Relaxed structures: I-42d AgAlTe2(110) on F-43m ZnTe(110)

1 cell of AgAlTe2(110) on 2 of ZnTe(110), with [1-11] along [1-1-2]; the film is strained by +1.2% and −4.0% in the plane and +0.9% along its normal. The learned potential PET-MAD placed the film on the substrate, for up to three pairs of terminations. DFT then relaxed up to 6 Å on each side of the interface, with the rest of the substrate held and the rest of the film rigid, and the same atoms of each slab alone.

The interface (9 Ag, 9 Al, 36 Te and 18 Zn atoms), relaxed in r2SCAN+rVV10:
72
Lattice="4.303 6.0853 0 -4.303 6.0853 0 0 0 51.84" pbc="T T F"
Te -2.155 4.4 6.79
Te 2.148 4.4 6.79
Zn -0.005 5.62 7.518
Zn -0.005 11.705 7.518
Zn -2.153 3.059 9.051
Zn 2.15 3.059 9.051
Te -0.003 1.528 9.155
Te -0.003 7.613 9.155
Te -2.151 4.547 11.259
Te 2.152 4.547 11.259
Zn 0.001 6.075 11.302
Zn 0.001 12.16 11.302
Te 0 1.521 13.425
Zn -2.151 3.043 13.425
Zn 2.151 3.043 13.425
Te 0 7.607 13.425
Zn 0 0 15.577
Te -2.151 4.564 15.577
Te 2.151 4.564 15.577
Zn 0 6.085 15.577
Te 0 1.521 17.728
Zn -2.151 3.043 17.728
Zn 2.151 3.043 17.728
Te 0 7.607 17.728
Zn 0 0.005 19.88
Te -2.153 4.576 19.856
Te 2.15 4.564 19.89
Zn -0.003 6.083 19.861
Te -0.021 1.524 22.048
Zn -2.156 3.072 22.001
Te 0.017 7.618 21.995
Zn -2.151 9.099 22.015
Te -2.137 4.555 24.127
Zn -0.077 6.111 24.135
Te 2.127 4.575 24.192
Zn -4.245 6.045 24.166
Te -0.025 7.549 26.296
Al -2.061 9.086 26.329
Te 0.079 1.46 26.4
Ag -2.146 3.104 26.446
Te 2.192 4.515 28.471
Al -0.018 12.138 28.592
Ag 0.001 6.189 28.669
Te -2.21 4.55 28.769
Te -0.104 1.462 30.749
Ag 2.104 3.109 30.851
Al 2.141 9.139 30.899
Te 0.051 7.605 31.015
Te -2.091 4.548 33.041
Al -0.006 6.101 33.14
Ag -0.026 0.056 33.158
Te 2.06 4.519 33.232
Te -0.09 7.563 35.314
Ag -2.172 3.095 35.387
Al 2.148 3.06 35.407
Te 0.065 1.504 35.507
Te 2.212 4.548 37.564
Al -0.006 0.015 37.664
Ag -0.026 6.142 37.682
Te -2.243 4.519 37.755
Te -0.09 1.478 39.837
Al -2.155 3.06 39.931
Ag 2.131 3.095 39.91
Te 0.065 7.59 40.031
Te -2.151 4.656 41.983
Al 0.06 6.033 42.169
Te 2.238 4.583 42.258
Ag 0.089 0.498 42.484
Al -2.338 8.546 43.735
Ag 2.293 8.659 43.709
Te -0.11 7.394 44.373
Te 0.07 1.493 45.05

The strained slab of I-42d AgAlTe2(110) alone (9 Ag, 9 Al and 18 Te atoms), relaxed in r2SCAN+rVV10:
36
Lattice="4.303 6.0853 0 -4.303 6.0853 0 0 0 33.6" pbc="T T F"
Te -0.078 7.587 7.134
Te 0.09 1.275 7.847
Al -1.978 8.522 8.468
Ag 2.001 8.615 8.508
Ag -0.104 6.588 9.696
Te 2.027 4.572 9.923
Al 4.223 5.995 10.043
Te -2.163 4.619 10.217
Te -0.09 1.437 12.188
Al -2.127 3.056 12.311
Ag 2.121 3.098 12.267
Te 0.076 7.577 12.353
Te -2.091 4.548 14.448
Al -0.006 6.101 14.548
Ag -0.026 0.056 14.566
Te 2.06 4.519 14.64
Te -0.09 7.563 16.722
Ag -2.172 3.095 16.794
Al 2.148 3.06 16.815
Te 0.065 1.504 16.915
Te 2.212 4.548 18.972
Al -0.006 0.015 19.072
Ag -0.026 6.142 19.09
Te -2.243 4.519 19.163
Te -0.09 1.478 21.245
Al -2.155 3.06 21.338
Ag 2.131 3.095 21.318
Te 0.065 7.59 21.438
Te -2.151 4.656 23.391
Al 0.06 6.033 23.576
Te 2.238 4.583 23.665
Ag 0.089 0.498 23.892
Al -2.338 8.546 25.142
Ag 2.293 8.659 25.117
Te -0.11 7.394 25.781
Te 0.07 1.493 26.458
